Relaxed structures: Pt(001) on Y2SiO5(001) (X2 oxyorthosilicate structure)

The metal film is strained to fit the substrate, and the learned potential PET-MAD placed it. DFT then relaxed the substrate's upper half and the film's two nearest planes, with the rest of the film rigid.

The strained film alone (72 Pt atoms), relaxed in r2SCAN+rVV10:
72
Lattice="-10.7612 6.0694 0 -2.3 -12.1388 0 0 0 26.6755" pbc="T T F"
Pt -5.595 -0.871 14.582
Pt -7.983 -0.382 14.607
Pt -2.983 -1.385 15.318
Pt -10.644 0.001 15.339
Pt -4.324 1.202 15.333
Pt -8.426 1.979 15.332
Pt -4.439 -9.37 15.389
Pt -2.224 -7.664 15.412
Pt -6.03 -7.087 15.412
Pt -9.807 -6.507 15.416
Pt -3.712 -5.43 15.398
Pt -7.59 -4.771 15.409
Pt -1.407 -3.703 15.394
Pt -5.237 -3.26 15.357
Pt -9.122 -2.503 15.419
Pt -0.801 0.301 15.416
Pt -6.006 3.364 15.396
Pt -9.915 4.163 15.395
Pt -2.485 -9.788 17.138
Pt -6.437 1.264 17.141
Pt -11.794 -5.983 17.168
Pt -9.573 -4.405 17.17
Pt -3.342 -3.371 17.248
Pt -7.165 -2.66 17.208
Pt -11.046 -2.094 17.191
Pt -4.904 -1.013 17.177
Pt -8.72 -0.343 17.195
Pt -6.416 -9.112 17.265
Pt -4.105 -7.432 17.274
Pt -7.948 -6.752 17.277
Pt -1.773 -5.733 17.256
Pt -5.655 -5.07 17.264
Pt -1.056 -1.689 17.254
Pt -2.584 0.67 17.283
Pt -10.269 2.024 17.255
Pt -7.965 3.71 17.273
Pt -4.497 -9.454 19.104
Pt -2.193 -7.768 19.104
Pt -6.035 -7.094 19.104
Pt -9.878 -6.42 19.104
Pt -3.731 -5.408 19.104
Pt -7.573 -4.734 19.104
Pt -11.416 -4.059 19.104
Pt -1.426 -3.722 19.104
Pt -5.268 -3.048 19.104
Pt -9.111 -2.373 19.104
Pt -2.964 -1.362 19.104
Pt -6.806 -0.687 19.104
Pt -10.649 -0.013 19.104
Pt -0.659 0.324 19.104
Pt -4.502 0.998 19.104
Pt -8.344 1.673 19.104
Pt -6.04 3.359 19.104
Pt -9.882 4.033 19.104
Pt -2.576 -9.792 21.067
Pt -6.418 -9.117 21.067
Pt -4.114 -7.431 21.067
Pt -7.956 -6.757 21.067
Pt -11.799 -6.083 21.067
Pt -1.809 -5.745 21.067
Pt -5.652 -5.071 21.067
Pt -9.494 -4.397 21.067
Pt -3.347 -3.385 21.067
Pt -7.19 -2.711 21.067
Pt -11.032 -2.036 21.067
Pt -1.042 -1.699 21.067
Pt -4.885 -1.025 21.067
Pt -8.728 -0.35 21.067
Pt -2.58 0.661 21.067
Pt -6.423 1.336 21.067
Pt -10.266 2.01 21.067
Pt -7.961 3.696 21.067

The substrate's slab alone (60 O, 12 Si and 24 Y atoms), relaxed in r2SCAN+rVV10:
96
Lattice="-10.7612 6.0694 0 -2.3 -12.1388 0 0 0 26.6755" pbc="T T F"
O -6.126 -6.316 5.5
O -8.947 -0.247 5.5
O -1.006 -0.247 5.5
Y -3.881 -7.128 5.669
Y -6.701 -1.059 5.669
Y -9.522 5.011 5.669
O -2.956 -9.04 5.752
O -5.777 -2.97 5.752
O -8.597 3.099 5.752
O -11.09 -5.138 6.25
O -3.149 -5.138 6.25
O -5.97 0.931 6.25
Y -4.325 -10.495 6.514
O -8.105 -7.99 6.462
Y -7.146 -4.425 6.514
O -10.925 -1.92 6.462
O -2.985 -1.92 6.462
Y -9.966 1.644 6.514
Si -6.663 -7.388 6.63
Si -9.483 -1.318 6.63
Si -1.542 -1.318 6.63
O -5.413 -8.464 6.711
O -8.233 -2.395 6.711
O -11.054 3.674 6.711
Si -10.447 -5.522 7.696
Si -2.506 -5.522 7.696
Y -12.323 -3.008 7.683
Y -4.382 -3.008 7.683
Si -5.326 0.547 7.696
Y -7.203 3.062 7.683
O -10.838 -7.14 7.769
O -2.897 -7.14 7.769
O -8.87 -5.231 7.825
O -5.717 -1.07 7.769
O -11.691 0.838 7.825
O -3.75 0.838 7.825
O -6.441 -6.542 8.027
O -9.261 -0.473 8.027
O -1.32 -0.473 8.027
O -3.615 -9.806 8.432
O -6.436 -3.737 8.432
O -9.256 2.332 8.432
O -11.341 -4.798 8.832
O -3.4 -4.798 8.832
O -6.22 1.272 8.832
Y -4.737 -7.774 9.018
Y -7.558 -1.705 9.018
Y -10.378 4.365 9.018
Y -7.461 -5.25 9.632
Y -10.282 0.82 9.632
Y -2.341 0.82 9.632
O -8.915 -8.387 9.757
O -11.735 -2.318 9.757
O -3.795 -2.318 9.757
O -5.803 -9.334 10.244
O -8.624 -3.265 10.244
O -0.683 -3.265 10.244
O -5.787 -6.521 10.629
O -8.608 -0.451 10.629
O -0.667 -0.451 10.629
O -3.367 -7.855 10.864
Si -9.718 -7.601 10.92
Si -1.777 -7.601 10.92
O -9.312 -5.986 10.855
O -1.372 -5.986 10.855
O -6.187 -1.785 10.864
Si -4.598 -1.532 10.92
O -4.192 0.084 10.855
O -9.008 4.284 10.864
Y -10.678 -4.023 10.982
Y -2.737 -4.023 10.982
Y -5.558 2.046 10.982
Si -2.735 -11.775 12.038
O -3.98 -10.69 11.966
Si -5.556 -5.705 12.038
O -6.8 -4.621 11.966
Si -8.376 0.364 12.038
O -9.621 1.449 11.966
Y -5.091 -8.681 12.167
O -12.049 -5.124 12.223
O -4.108 -5.124 12.223
Y -7.911 -2.611 12.167
O -6.929 0.946 12.223
Y -10.732 3.458 12.167
O -8.999 -8.02 12.324
O -11.82 -1.95 12.324
O -3.879 -1.95 12.324
O -9.266 -4.092 12.905
O -1.325 -4.092 12.905
O -4.145 1.977 12.905
Y -8.337 -6.001 12.951
Y -11.157 0.069 12.951
Y -3.216 0.069 12.951
O -6.102 -6.786 13.156
O -8.922 -0.717 13.156
O -0.982 -0.717 13.156

The strained film alone (72 Pt atoms), relaxed in r2SCAN+rVV10:
72
Lattice="-10.7612 6.0694 0 -2.3 -12.1388 0 0 0 26.6755" pbc="T T F"
Pt -2.174 -11.211 15.509
Pt -3.712 -8.85 15.509
Pt -7.554 -8.176 15.509
Pt -1.407 -7.164 15.509
Pt -5.25 -6.49 15.509
Pt -9.092 -5.816 15.509
Pt -2.945 -4.804 15.509
Pt -6.787 -4.13 15.509
Pt -10.63 -3.455 15.509
Pt -0.64 -3.118 15.509
Pt -4.483 -2.444 15.509
Pt -8.325 -1.769 15.509
Pt -2.178 -0.758 15.509
Pt -6.021 -0.084 15.509
Pt -9.863 0.591 15.509
Pt -3.716 1.603 15.509
Pt -7.559 2.277 15.509
Pt -9.097 4.637 15.509
Pt -4.094 -10.871 17.355
Pt -1.789 -9.185 17.355
Pt -5.632 -8.511 17.355
Pt -9.474 -7.836 17.355
Pt -3.327 -6.825 17.355
Pt -7.17 -6.151 17.355
Pt -11.012 -5.476 17.355
Pt -1.022 -5.139 17.355
Pt -4.865 -4.465 17.355
Pt -8.708 -3.79 17.355
Pt -2.56 -2.779 17.355
Pt -6.403 -2.104 17.355
Pt -10.246 -1.43 17.355
Pt -0.256 -1.093 17.355
Pt -4.098 -0.418 17.355
Pt -7.941 0.256 17.355
Pt -5.636 1.942 17.355
Pt -9.479 2.616 17.355
Pt -2.17 -11.204 19.218
Pt -3.708 -8.844 19.218
Pt -7.551 -8.169 19.218
Pt -1.403 -7.158 19.218
Pt -5.246 -6.483 19.218
Pt -9.089 -5.809 19.218
Pt -2.941 -4.797 19.218
Pt -6.784 -4.123 19.218
Pt -10.627 -3.449 19.218
Pt -0.637 -3.111 19.218
Pt -4.479 -2.437 19.218
Pt -8.322 -1.763 19.218
Pt -2.175 -0.751 19.218
Pt -6.017 -0.077 19.218
Pt -9.86 0.598 19.218
Pt -3.713 1.609 19.218
Pt -7.555 2.284 19.218
Pt -9.093 4.644 19.218
Pt -4.091 -10.867 21.181
Pt -1.787 -9.181 21.181
Pt -5.629 -8.506 21.181
Pt -9.472 -7.832 21.181
Pt -3.325 -6.821 21.181
Pt -7.167 -6.146 21.181
Pt -11.01 -5.472 21.181
Pt -1.02 -5.135 21.181
Pt -4.863 -4.46 21.181
Pt -8.705 -3.786 21.181
Pt -2.558 -2.774 21.181
Pt -6.401 -2.1 21.181
Pt -10.243 -1.425 21.181
Pt -0.253 -1.088 21.181
Pt -4.096 -0.414 21.181
Pt -7.939 0.261 21.181
Pt -5.634 1.946 21.181
Pt -9.477 2.621 21.181
